Relaxed surfaces of RaBa3Al8O16 (P-31m)

Miller indices refer to the conventional cell with roughly a = 5.3 Å, c = 16.8 Å. A slab's termination, or an adsorbate's site, needn't be the most stable one. Unless it was free, the lattice is the bulk crystal's, which may come from another functional.

A (0001) slab (16 Al, 6 Ba, 32 O and 2 Ra atoms), relaxed in r2SCAN:
56
Lattice="5.3195 0 0 0 9.2136 0 0 0 32.7016" pbc="T T F"
Ba 0.04 0 8.363
O 2.093 0 9.707
O 4.351 1.676 9.835
O 1.624 2.794 9.795
O 1.624 6.419 9.795
O 4.351 7.538 9.835
O 4.607 4.607 9.94
Al 2.668 1.548 10.361
Al 0.006 3.084 10.354
Al 0.006 6.129 10.354
Al 2.668 7.665 10.361
Ba 2.678 4.607 11.925
O 2.669 1.497 12.097
O 0.004 3.021 12.105
O 0.004 6.192 12.105
O 2.669 7.717 12.097
Ba 5.293 0 12.264
Al 2.659 1.54 13.847
Al 0.003 3.074 13.844
Al 0.003 6.14 13.844
Al 2.659 7.674 13.847
O 3.336 0 14.376
O 0.996 1.718 14.388
O 3.662 2.869 14.384
O 0.652 4.607 14.394
O 3.662 6.344 14.384
O 0.996 7.496 14.388
Ra 2.671 4.607 16.305
Ra 5.309 0 16.396
O 2.008 0 18.308
O 4.318 1.738 18.318
O 1.664 2.889 18.314
O 4.643 4.607 18.325
O 1.664 6.324 18.314
O 4.318 7.476 18.318
Al 2.657 1.533 18.858
Al 0.001 3.067 18.854
Al 0.001 6.146 18.854
Al 2.657 7.68 18.858
Ba 2.686 4.607 20.438
O 2.656 1.585 20.596
O 5.31 3.11 20.605
O 5.31 6.104 20.605
O 2.656 7.628 20.596
Ba 5.301 0 20.777
Al 2.654 1.522 22.348
Al 5.312 3.058 22.34
Al 5.312 6.155 22.34
Al 2.654 7.691 22.348
O 3.372 0 22.761
O 1.036 1.813 22.907
O 3.629 2.931 22.867
O 3.629 6.282 22.867
O 1.036 7.401 22.907
O 0.566 4.607 22.995
Ba 2.62 4.607 24.338

A (0001) slab with F added as an adsorbate (16 Al, 6 Ba, 1 F, 32 O and 2 Ra atoms, net moment 1 μB), relaxed in r2SCAN with the first 45 atoms held:
57
Lattice="5.3195 0 0 0 9.2136 0 0 0 32.7016" pbc="T T F"
Ba 0.04 0 7.113
O 2.093 0 8.457
O 1.624 2.794 8.545
O 1.624 6.419 8.545
O 4.351 1.676 8.585
O 4.351 7.538 8.585
O 4.607 4.607 8.69
Al 2.668 1.548 9.111
Al 0.006 3.084 9.104
Al 0.006 6.129 9.104
Al 2.668 7.665 9.111
Ba 2.678 4.607 10.675
O 2.669 1.497 10.847
O 2.669 7.717 10.847
O 0.004 3.021 10.855
O 0.004 6.192 10.855
Ba 5.293 0 11.014
Al 2.659 1.54 12.597
Al 0.003 3.074 12.594
Al 0.003 6.14 12.594
Al 2.659 7.674 12.597
O 3.336 0 13.126
O 0.996 1.718 13.138
O 3.662 2.869 13.134
O 0.652 4.607 13.144
O 3.662 6.344 13.134
O 0.996 7.496 13.138
Ra 5.309 0 15.146
Ra 2.671 4.607 15.055
O 2.008 0 17.058
O 4.318 1.738 17.068
O 1.664 2.889 17.064
O 4.643 4.607 17.075
O 1.664 6.324 17.064
O 4.318 7.476 17.068
Al 2.657 1.533 17.608
Al 0.001 3.067 17.604
Al 0.001 6.146 17.604
Al 2.657 7.68 17.608
Ba 2.686 4.607 19.188
O 2.656 1.585 19.346
O 2.656 7.628 19.346
O 5.31 3.11 19.355
O 5.31 6.104 19.355
Ba 5.301 0 19.527
Al 2.65 1.577 21.106
Al 5.312 3.078 21.109
Al 5.311 6.136 21.11
Al 2.651 7.638 21.106
O 3.351 0 21.429
O 0.78 4.607 21.495
O 0.988 1.735 21.563
O 3.628 2.951 21.615
O 3.628 6.264 21.616
O 0.988 7.479 21.562
Ba 2.662 4.608 23.432
F 5.241 4.611 24.08

A (0001) slab with F added as an adsorbate (16 Al, 6 Ba, 1 F, 32 O and 2 Ra atoms, net moment 1 μB), relaxed in r2SCAN with the first 45 atoms held:
57
Lattice="5.3195 0 0 0 9.2136 0 0 0 32.7016" pbc="T T F"
Ba 0.04 0 7.113
O 2.093 0 8.457
O 1.624 2.794 8.545
O 1.624 6.419 8.545
O 4.351 1.676 8.585
O 4.351 7.538 8.585
O 4.607 4.607 8.69
Al 2.668 1.548 9.111
Al 0.006 3.084 9.104
Al 0.006 6.129 9.104
Al 2.668 7.665 9.111
Ba 2.678 4.607 10.675
O 2.669 1.497 10.847
O 2.669 7.717 10.847
O 0.004 3.021 10.855
O 0.004 6.192 10.855
Ba 5.293 0 11.014
Al 2.659 1.54 12.597
Al 0.003 3.074 12.594
Al 0.003 6.14 12.594
Al 2.659 7.674 12.597
O 3.336 0 13.126
O 0.996 1.718 13.138
O 3.662 2.869 13.134
O 0.652 4.607 13.144
O 3.662 6.344 13.134
O 0.996 7.496 13.138
Ra 5.309 0 15.146
Ra 2.671 4.607 15.055
O 2.008 0 17.058
O 4.318 1.738 17.068
O 1.664 2.889 17.064
O 4.643 4.607 17.075
O 1.664 6.324 17.064
O 4.318 7.476 17.068
Al 2.657 1.533 17.608
Al 0.001 3.067 17.604
Al 0.001 6.146 17.604
Al 2.657 7.68 17.608
Ba 2.686 4.607 19.188
O 2.656 1.585 19.346
O 2.656 7.628 19.346
O 5.31 3.11 19.355
O 5.31 6.104 19.355
Ba 5.301 0 19.527
Al 5.23 3.075 21.087
Al 5.302 6.149 21.103
Al 2.629 7.708 21.094
O 3.29 0.083 21.447
O 3.509 3.088 21.483
O 0.845 1.71 21.56
O 3.628 6.341 21.632
O 1.008 7.432 21.631
O 0.559 4.597 21.752
Al 2.552 1.61 21.857
Ba 2.618 4.644 23.218
F 2.602 1.991 23.592

A (0001) slab with F added as an adsorbate (16 Al, 6 Ba, 1 F, 32 O and 2 Ra atoms, net moment 1 μB), relaxed in HSE06+D4 with the first 45 atoms held:
57
Lattice="5.3195 0 0 0 9.2136 0 0 0 32.7016" pbc="T T F"
Ba 0.04 0 7.113
O 2.093 0 8.457
O 1.624 2.794 8.545
O 1.624 6.419 8.545
O 4.351 1.676 8.585
O 4.351 7.538 8.585
O 4.607 4.607 8.69
Al 2.668 1.548 9.111
Al 0.006 3.084 9.104
Al 0.006 6.129 9.104
Al 2.668 7.665 9.111
Ba 2.678 4.607 10.675
O 2.669 1.497 10.847
O 2.669 7.717 10.847
O 0.004 3.021 10.855
O 0.004 6.192 10.855
Ba 5.293 0 11.014
Al 2.659 1.54 12.597
Al 0.003 3.074 12.594
Al 0.003 6.14 12.594
Al 2.659 7.674 12.597
O 3.336 0 13.126
O 0.996 1.718 13.138
O 3.662 2.869 13.134
O 0.652 4.607 13.144
O 3.662 6.344 13.134
O 0.996 7.496 13.138
Ra 5.309 0 15.146
Ra 2.671 4.607 15.055
O 2.008 0 17.058
O 4.318 1.738 17.068
O 1.664 2.889 17.064
O 4.643 4.607 17.075
O 1.664 6.324 17.064
O 4.318 7.476 17.068
Al 2.657 1.533 17.608
Al 0.001 3.067 17.604
Al 0.001 6.146 17.604
Al 2.657 7.68 17.608
Ba 2.686 4.607 19.188
O 2.656 1.585 19.346
O 2.656 7.628 19.346
O 5.31 3.11 19.355
O 5.31 6.104 19.355
Ba 5.301 0 19.527
Al 2.57 1.682 21.076
Al 5.302 3.11 21.104
Al 5.302 6.104 21.104
Al 2.57 7.531 21.076
O 3.252 0 21.305
O 0.776 4.607 21.53
O 0.937 1.73 21.57
O 3.61 2.957 21.611
O 3.61 6.257 21.611
O 0.937 7.484 21.57
Ba 2.597 4.607 23.491
F 4.94 4.607 24.273

A (0001) slab (16 Al, 6 Ba, 32 O and 2 Ra atoms), relaxed in HSE06+D4 with the first 45 atoms held:
56
Lattice="5.3195 0 0 0 9.2136 0 0 0 32.7016" pbc="T T F"
Ba 0.04 0 7.113
O 2.093 0 8.457
O 1.624 2.794 8.545
O 1.624 6.419 8.545
O 4.351 1.676 8.585
O 4.351 7.538 8.585
O 4.607 4.607 8.69
Al 2.668 1.548 9.111
Al 0.006 3.084 9.104
Al 0.006 6.129 9.104
Al 2.668 7.665 9.111
Ba 2.678 4.607 10.675
O 2.669 1.497 10.847
O 2.669 7.717 10.847
O 0.004 3.021 10.855
O 0.004 6.192 10.855
Ba 5.293 0 11.014
Al 2.659 1.54 12.597
Al 0.003 3.074 12.594
Al 0.003 6.14 12.594
Al 2.659 7.674 12.597
O 3.336 0 13.126
O 0.996 1.718 13.138
O 3.662 2.869 13.134
O 0.652 4.607 13.144
O 3.662 6.344 13.134
O 0.996 7.496 13.138
Ra 5.309 0 15.146
Ra 2.671 4.607 15.055
O 2.008 0 17.058
O 4.318 1.738 17.068
O 1.664 2.889 17.064
O 4.643 4.607 17.075
O 1.664 6.324 17.064
O 4.318 7.476 17.068
Al 2.657 1.533 17.608
Al 0.001 3.067 17.604
Al 0.001 6.146 17.604
Al 2.657 7.68 17.608
Ba 2.686 4.607 19.188
O 2.656 1.585 19.346
O 2.656 7.628 19.346
O 5.31 3.11 19.355
O 5.31 6.104 19.355
Ba 5.301 0 19.527
Al 2.656 1.522 21.09
Al 5.314 3.058 21.082
Al 5.314 6.156 21.082
Al 2.656 7.692 21.09
O 3.374 0 21.498
O 1.039 1.814 21.646
O 3.631 2.931 21.608
O 3.631 6.283 21.608
O 1.039 7.399 21.646
O 0.57 4.607 21.732
Ba 2.621 4.607 23.054
